Relaxed surfaces of NdRh2In7 (P4/mmm)

Miller indices refer to the conventional cell with roughly a = 4.6 Å, c = 10.6 Å. A slab's termination, or an adsorbate's site, needn't be the most stable one. Unless it was free, the lattice is the bulk crystal's, which may come from another functional.

A (001) slab (14 In, 2 Nd and 4 Rh atoms), relaxed in RPBE with the first 10 atoms held:
20
Lattice="6.6917 0 0 0 6.6917 0 0 0 23.9467" pbc="T T F"
In 3.346 0 6.53
In 0 3.346 6.53
Nd 0 0 6.639
Nd 3.346 3.346 6.639
In 1.673 1.673 8.855
In 5.019 1.673 8.855
In 1.673 5.019 8.855
In 5.019 5.019 8.855
Rh 0 0 10.344
Rh 3.346 3.346 10.344
In 4.554 1.208 11.818
In 1.208 2.138 11.818
In 5.483 4.554 11.818
In 2.138 5.483 11.818
Rh 0 0 13.358
Rh 3.346 3.346 13.358
In 2.239 1.106 14.619
In 5.585 2.239 14.619
In 1.106 4.452 14.619
In 4.452 5.585 14.619

A (001) slab with H added as an adsorbate (1 H, 14 In, 2 Nd and 4 Rh atoms), relaxed in RPBE with the first 12 atoms held:
21
Lattice="6.6917 0 0 0 6.6917 0 0 0 23.9467" pbc="T T F"
In 2.23 1.115 6.595
In 5.576 2.23 6.595
In 1.115 4.461 6.595
In 4.461 5.576 6.595
Rh 0 0 7.959
Rh 3.346 3.346 7.959
In 1.673 1.673 9.551
In 5.019 1.673 9.551
In 1.673 5.019 9.551
In 5.019 5.019 9.551
Rh 0 0 11.103
Rh 3.346 3.346 11.103
In 5.121 4.917 12.537
In 4.91 1.569 12.615
In 1.569 1.777 12.583
In 1.777 5.127 12.615
In 0.068 3.278 14.943
Nd 3.452 3.457 14.86
Nd 6.581 6.585 14.86
In 3.171 0.175 15.154
H 4.597 5.441 15.682

A (001) slab with H added as an adsorbate (1 H, 14 In, 2 Nd and 4 Rh atoms), relaxed in RPBE with the first 10 atoms held:
21
Lattice="6.6917 0 0 0 6.6917 0 0 0 23.9467" pbc="T T F"
In 3.346 0 6.53
In 0 3.346 6.53
Nd 0 0 6.639
Nd 3.346 3.346 6.639
In 1.673 1.673 8.855
In 5.019 1.673 8.855
In 1.673 5.019 8.855
In 5.019 5.019 8.855
Rh 0 0 10.344
Rh 3.346 3.346 10.344
In 4.57 1.252 11.843
In 1.252 2.121 11.842
In 5.439 4.57 11.843
In 2.121 5.44 11.843
Rh 0 0 13.333
Rh 3.345 3.347 13.567
In 2.227 0.996 14.642
In 5.694 2.226 14.642
In 0.994 4.465 14.642
In 4.466 5.696 14.642
H 3.344 3.355 15.168

A (001) slab with CH3 added as an adsorbate (1 C, 3 H, 14 In, 2 Nd and 4 Rh atoms), relaxed in RPBE with the first 12 atoms held:
24
Lattice="6.6917 0 0 0 6.6917 0 0 0 23.9467" pbc="T T F"
In 2.23 1.115 6.595
In 5.576 2.23 6.595
In 1.115 4.461 6.595
In 4.461 5.576 6.595
Rh 0 0 7.959
Rh 3.346 3.346 7.959
In 1.673 1.673 9.551
In 5.019 1.673 9.551
In 1.673 5.019 9.551
In 5.019 5.019 9.551
Rh 0 0 11.103
Rh 3.346 3.346 11.103
In 1.7 1.696 12.623
In 4.993 1.703 12.623
In 1.692 4.988 12.623
In 4.985 4.996 12.623
Nd 6.688 0 14.817
In 3.345 0 14.875
In 6.684 3.346 14.874
Nd 3.334 3.346 15.285
C 3.275 3.348 17.739
H 2.771 2.452 18.143
H 2.741 4.228 18.141
H 4.295 3.367 18.166

A (001) slab with CH3 added as an adsorbate (1 C, 3 H, 14 In, 2 Nd and 4 Rh atoms), relaxed in RPBE with the first 10 atoms held:
24
Lattice="6.6917 0 0 0 6.6917 0 0 0 23.9467" pbc="T T F"
In 3.346 0 6.53
In 0 3.346 6.53
Nd 0 0 6.639
Nd 3.346 3.346 6.639
In 1.673 1.673 8.855
In 5.019 1.673 8.855
In 1.673 5.019 8.855
In 5.019 5.019 8.855
Rh 0 0 10.344
Rh 3.346 3.346 10.344
In 4.62 1.279 11.833
In 1.201 2.142 11.812
In 2.065 5.416 11.837
In 5.384 4.65 11.903
Rh 3.367 3.35 13.397
Rh 6.687 6.666 13.4
In 2.258 1.087 14.53
In 5.616 2.176 14.659
In 1.174 4.425 14.671
In 4.726 5.31 14.996
C 4.548 5.485 17.228
H 3.726 6.167 17.48
H 5.487 5.878 17.637
H 4.341 4.495 17.653

A (001) slab with CH3 added as an adsorbate (1 C, 3 H, 14 In, 2 Nd and 4 Rh atoms), relaxed in RPBE with the first 12 atoms held:
24
Lattice="6.6917 0 0 0 6.6917 0 0 0 23.9467" pbc="T T F"
In 2.23 1.115 6.595
In 5.576 2.23 6.595
In 1.115 4.461 6.595
In 4.461 5.576 6.595
Rh 0 0 7.959
Rh 3.346 3.346 7.959
In 1.673 1.673 9.551
In 5.019 1.673 9.551
In 1.673 5.019 9.551
In 5.019 5.019 9.551
Rh 0 0 11.103
Rh 3.346 3.346 11.103
In 1.655 1.703 12.615
In 4.99 1.664 12.566
In 1.653 4.985 12.616
In 4.991 5.031 12.565
Nd 6.638 0.002 14.78
In 3.339 0.001 14.862
Nd 3.39 3.349 14.946
In 0.038 3.343 15.105
C 1.917 3.361 17.048
H 2.502 2.456 17.317
H 2.5 4.268 17.315
H 1.034 3.36 17.7

A (001) slab (14 In, 2 Nd and 4 Rh atoms), relaxed in RPBE with the first 12 atoms held:
20
Lattice="6.6917 0 0 0 6.6917 0 0 0 23.9467" pbc="T T F"
In 2.23 1.115 6.595
In 5.576 2.23 6.595
In 1.115 4.461 6.595
In 4.461 5.576 6.595
Rh 0 0 7.959
Rh 3.346 3.346 7.959
In 1.673 1.673 9.551
In 5.019 1.673 9.551
In 1.673 5.019 9.551
In 5.019 5.019 9.551
Rh 0 0 11.103
Rh 3.346 3.346 11.103
In 1.674 1.671 12.583
In 5.02 1.674 12.583
In 1.671 5.017 12.583
In 5.017 5.02 12.583
Nd 0 0 14.807
Nd 3.346 3.346 14.807
In 3.346 0 14.913
In 0 3.346 14.913
